Relaxed surfaces of ZnGeO3 (Pnma)

Miller indices refer to the conventional cell with roughly a = 5.1 Å, b = 7.3 Å, c = 5.0 Å. A slab's termination, or an adsorbate's site, needn't be the most stable one. Unless it was free, the lattice is the bulk crystal's, which may come from another functional.

A (120) slab (16 Ge, 48 O and 16 Zn atoms), relaxed in r2SCAN with the first 32 atoms held:
80
Lattice="4.9923 0 0 0 12.5071 0 0 0 25.4347" pbc="T T F"
Ge 0 6.091 10.492
Ge 0 12.345 10.492
Zn 0.024 9.379 10.609
O 3.419 0.884 10.698
O 1.926 3.204 10.665
O 0.923 7.623 11.048
O 3.419 6.617 11.42
O 0.923 0.849 11.77
O 4.422 11.036 11.803
Zn 2.52 4.861 11.859
Ge 2.496 1.895 11.976
Ge 2.496 8.149 11.976
O 0.57 5.261 12.148
Zn 2.472 11.437 12.092
O 4.069 2.941 12.182
O 1.573 9.68 12.532
O 4.069 8.674 12.903
O 3.066 0.587 13.287
O 1.573 2.907 13.253
Zn 4.968 6.918 13.343
Ge 0 3.953 13.459
Ge 0 10.206 13.459
Zn 0.024 0.987 13.575
O 1.926 7.319 13.631
O 3.419 4.999 13.665
O 0.923 11.738 14.015
O 3.419 10.732 14.386
O 0.923 4.964 14.736
O 4.422 2.644 14.77
Zn 2.52 8.976 14.826
Ge 2.496 6.01 14.942
Ge 2.496 12.264 14.942
O 4.811 0.667 6.596
O 0.756 6.839 6.754
Zn 0.039 11.382 7.339
Zn 4.99 5.18 7.431
O 3.078 4.973 7.507
O 4.098 9.552 7.463
Ge 4.92 1.918 7.736
Ge 0.095 8.139 7.728
O 1.946 11.372 7.725
O 0.853 3.427 7.789
Zn 2.432 6.763 8.243
O 3.27 2.333 8.327
O 1.621 8.689 8.431
Zn 2.519 0.503 8.809
Ge 2.521 3.981 8.912
O 4.279 7.095 8.947
Ge 2.584 10.208 8.948
O 4.028 11.507 9.136
O 0.635 1.182 9.255
O 1.428 5.491 9.42
O 4.035 4.504 9.966
O 3.159 9.162 10.348
O 1.431 11.107 10.261
Zn 0.014 2.85 10.479
Zn 2.51 2.998 14.956
O 0.663 9.193 15.087
O 3.927 7.247 15.173
O 1.539 1.344 15.468
O 3.924 0.357 16.015
O 3.131 4.666 16.18
O 1.532 6.848 16.298
Ge 0.025 1.867 16.523
Ge 0.088 8.147 16.486
O 1.783 11.259 16.487
Zn 0.023 5.345 16.625
O 4.117 9.666 17.003
O 0.774 3.515 17.108
Zn 4.929 11.592 17.192
O 3.349 2.42 17.645
Ge 2.424 3.93 17.698
O 4.442 6.982 17.71
Ge 2.591 10.216 17.707
O 0.582 0.874 17.928
Zn 2.494 0.668 18.004
O 1.602 8.803 17.971
Zn 2.535 6.973 18.096
O 3.252 11.516 18.68
O 2.314 5.18 18.838

A (140) slab (24 Ge, 72 O and 24 Zn atoms), relaxed in r2SCAN with the first 46 atoms held:
120
Lattice="4.9923 0 0 0 21.569 0 0 0 23.6273" pbc="T T F"
O 1.926 5.576 9.763
O 1.573 12.316 9.777
O 0.923 20.413 9.753
O 3.419 3.354 10.434
O 4.069 11.451 10.41
O 4.422 18.191 10.424
Ge 0 2.292 10.524
Zn 2.52 7.497 10.456
Ge 0 13.076 10.524
O 1.573 1.23 10.613
O 0.57 7.962 10.624
O 0.923 14.702 10.637
Zn 2.472 18.656 10.591
O 4.069 5.74 11.294
Zn 4.968 9.883 11.316
O 3.419 13.837 11.27
O 3.066 20.577 11.284
Ge 2.496 4.678 11.384
Ge 2.496 15.463 11.384
O 0.923 3.616 11.473
O 1.926 10.348 11.484
O 1.573 17.088 11.497
Zn 0.024 21.042 11.451
O 4.422 1.394 12.144
O 4.069 16.223 12.131
Ge 0 7.064 12.244
O 3.419 8.126 12.154
Zn 2.52 12.269 12.176
Ge 0 17.849 12.244
Zn 2.472 1.859 12.311
O 1.573 6.002 12.334
O 0.57 12.734 12.344
O 0.923 19.474 12.357
O 3.066 3.781 13.004
O 4.069 10.512 13.014
Zn 4.968 14.655 13.036
O 3.419 18.609 12.991
Ge 2.496 9.45 13.104
Ge 2.496 20.235 13.104
O 1.573 0.291 13.217
Zn 0.024 4.245 13.171
O 0.923 8.388 13.194
O 1.926 15.12 13.204
O 4.422 6.167 13.864
O 3.419 12.899 13.874
O 4.069 20.995 13.851
O 4.95 2.093 6.462
O 0.746 12.657 6.79
O 3.131 17.419 6.848
O 3.258 14.589 6.865
O 1.084 5.005 6.98
O 4.491 8.921 7.043
Zn 2.148 18.992 7.235
O 0.478 20.002 7.188
Ge 0.09 3.576 7.275
Zn 0.338 0.406 7.358
Ge 4.883 14.064 7.38
Zn 2.617 9.076 7.459
Zn 4.958 10.938 7.545
O 3.404 4.153 7.689
O 0.862 15.488 7.687
Ge 2.564 16.085 7.759
O 1.647 7.42 7.893
O 3.029 11.076 7.889
Ge 2.432 5.748 8
Zn 2.399 12.936 8.047
O 2.096 0.753 8.06
O 4.085 6.531 8.549
Ge 0.011 8.208 8.639
Zn 2.611 2.507 8.722
O 1.133 17.872 8.696
O 3.269 19.885 8.732
O 1.03 9.829 8.83
Ge 4.972 19.251 8.817
O 4.249 13.458 8.88
O 0.654 3.272 8.977
O 3.128 15.961 9.444
O 4.117 1.016 9.487
O 3.433 8.988 9.533
Ge 2.5 21.471 9.612
Zn 4.962 5.118 9.677
Ge 2.529 10.701 9.701
Zn 0.119 16.349 9.716
Ge 0.033 1.042 13.926
Zn 2.465 6.624 13.95
Zn 2.616 16.963 13.912
Ge 0.004 11.84 14.016
O 0.937 2.754 14.094
O 1.621 10.726 14.14
O 0.632 17.35 14.183
O 3.15 8.47 14.65
O 1.753 19.854 14.747
O 3.526 1.913 14.798
Ge 2.476 14.061 14.81
Zn 0.115 9.235 14.906
O 0.773 13.426 14.896
O 3.629 15.44 14.932
Ge 2.507 3.534 14.988
O 1.589 5.211 15.079
Ge 4.928 5.994 15.627
O 4.592 10.989 15.568
Zn 4.895 20.375 15.581
O 0.532 0.666 15.738
O 4.143 4.322 15.734
O 0.908 7.59 15.938
Ge 0.068 17.226 15.868
O 3.358 17.823 15.94
Zn 2.462 0.804 16.083
Zn 0.121 2.666 16.168
Ge 2.387 19.247 16.248
Zn 2.835 11.336 16.27
Ge 2.586 8.166 16.352
O 2.974 13.31 16.439
Zn 4.645 14.32 16.392
O 1.995 2.821 16.584
O 3.581 6.737 16.647
O 0.635 15.892 16.78
O 0.762 18.722 16.762
O 3.243 20.654 16.838
O 2.453 9.649 17.165

A (110) slab (12 Ge, 36 O and 12 Zn atoms), relaxed in r2SCAN:
60
Lattice="4.9923 0 0 0 8.901 0 0 0 26.7718" pbc="T T F"
O 2.605 0.399 6.905
Zn 2.185 7.419 7.225
O 1.412 5.34 7.315
O 0.28 7.592 7.612
Ge 2.587 1.227 8.385
Ge 0.103 5.953 8.39
Zn 2.54 4.404 8.522
O 3.306 6.576 8.749
O 1.667 2.654 8.938
O 4.428 4.242 8.905
O 4.248 1.568 8.983
Zn 0.066 8.682 9.164
O 2.015 0.023 9.61
O 0.962 6.326 9.931
Ge 0.027 2.882 10.087
Ge 2.581 7.126 10.399
O 4.129 8.136 10.813
O 3.483 2.926 11.212
O 3.193 5.592 11.205
Zn 2.521 1.167 11.314
O 0.949 3.973 11.262
O 0.584 1.427 11.442
Zn 0.116 5.783 11.66
O 1.68 7.786 11.889
Ge 2.555 4.204 12.238
Ge 0.076 8.666 12.341
O 3.516 0.667 12.915
Zn 0.031 2.645 13.103
O 1.558 5.473 13.334
O 4.489 7.055 13.256
O 4.054 4.417 13.438
O 1.993 2.836 13.515
Zn 2.527 7.245 13.669
O 1.02 0.322 13.856
Ge 2.572 1.224 14.431
Ge 0.058 5.687 14.533
O 4.176 2.104 14.882
Zn 2.612 4.107 15.112
O 3.08 8.463 15.33
O 3.445 5.917 15.51
Zn 0.025 8.724 15.457
O 0.697 4.298 15.566
O 0.987 6.964 15.559
O 1.633 1.755 15.959
Ge 0.084 2.764 16.373
Ge 2.523 7.009 16.685
O 3.458 3.564 16.84
O 4.511 0.967 17.162
Zn 2.562 1.208 17.608
O 4.163 7.236 17.834
O 1.751 8.323 17.789
O 1.932 5.648 17.867
O 0.809 3.315 18.023
Zn 0.044 5.486 18.25
Ge 2.599 3.937 18.382
Ge 0.091 8.663 18.387
O 2.776 2.299 19.16
Zn 4.681 2.472 19.547
O 3.908 4.55 19.456
O 0.109 0.59 19.867

A (102) slab (20 Ge, 60 O and 20 Zn atoms), relaxed in r2SCAN:
100
Lattice="7.3141 0 0 0 11.3073 0 0 0 25.2708" pbc="T T F"
O 4.41 5.373 6.731
Zn 5.62 3.999 6.875
O 0.073 4.489 7.346
Zn 5.524 8.642 7.327
O 5.192 2.277 7.519
O 4.26 10.028 7.822
O 6.981 10.033 7.759
O 2.652 3.764 8.035
O 6.971 7.492 7.989
Zn 5.663 0.167 8.16
Ge 3.551 5.751 8.186
Zn 1.62 11.056 8.205
Ge 0.242 5.909 8.343
O 4.151 7.48 8.255
Ge 3.806 2.588 8.532
O 0.371 1.202 8.563
Zn 0.848 3.072 8.57
O 1.921 6.286 8.585
O 1.891 9.162 8.64
O 3.187 0.957 8.702
Ge 3.629 9.016 9.232
Ge 0.125 9.043 9.274
O 4.236 5.294 9.797
O 5.651 8.874 9.909
O 6.923 5.561 9.955
O 5.514 0.52 10.133
O 4.067 2.727 10.329
O 7.124 2.914 10.328
Zn 5.398 6.895 10.312
Ge 0.089 1.062 10.438
O 0.449 10.552 10.361
O 3.336 10.351 10.518
Ge 3.617 0.824 10.567
Zn 1.949 6.542 10.698
O 1.919 4.496 10.796
O 3.451 7.842 10.761
O 0.607 8.014 10.769
O 1.885 1.357 10.927
Ge 3.687 4.342 11.364
Ge 0.104 4.392 11.388
Zn 5.61 10.177 11.441
Zn 1.773 9.969 11.725
O 5.54 4.333 11.96
O 4.149 0.851 12.335
O 6.958 0.933 12.341
O 5.618 7.261 12.29
O 0.602 5.994 12.401
Zn 5.519 2.291 12.519
O 3.373 5.948 12.46
Ge 0.098 7.769 12.617
Ge 3.755 7.804 12.654
Zn 1.862 1.974 12.752
O 7.03 9.624 12.811
O 3.301 3.333 12.93
O 0.492 3.414 12.935
O 4.259 9.578 12.869
O 1.961 8.311 12.981
O 1.883 11.239 13.311
Zn 5.43 5.603 13.546
Zn 1.953 5.395 13.83
Ge 0.03 11.231 13.907
Ge 3.761 11.18 13.883
O 5.542 2.908 14.344
O 4.264 7.558 14.502
O 7.108 7.73 14.509
O 5.576 11.077 14.474
Zn 5.606 9.031 14.573
Ge 7.274 3.442 14.704
Ge 3.746 3.203 14.833
O 6.993 5.222 14.753
O 3.467 1.351 14.943
O 0.41 1.539 14.942
O 4.106 5.02 14.909
Zn 1.741 8.678 14.959
O 1.857 3.745 15.137
O 3.266 10.012 15.315
O 1.994 6.698 15.362
O 0.579 10.278 15.474
Ge 3.782 6.529 15.997
Ge 7.286 6.556 16.039
O 6.844 3.308 16.569
O 5.548 6.41 16.63
Zn 4.505 1.193 16.701
Ge 0.149 1.677 16.739
O 4.028 3.063 16.708
O 5.578 9.286 16.685
Ge 3.899 9.664 16.928
O 0.494 8.092 17.016
Zn 2.006 4.098 17.111
Zn 5.277 4.517 17.066
Ge 7.208 9.822 17.085
O 6.309 0.501 17.236
O 3.314 8.08 17.282
O 0.603 5.545 17.449
O 3.324 5.539 17.511
O 1.535 1.988 17.752
Zn 1.867 6.93 17.944
O 3.73 11.083 17.925
Zn 1.963 0.266 18.396
O 0.753 10.199 18.54
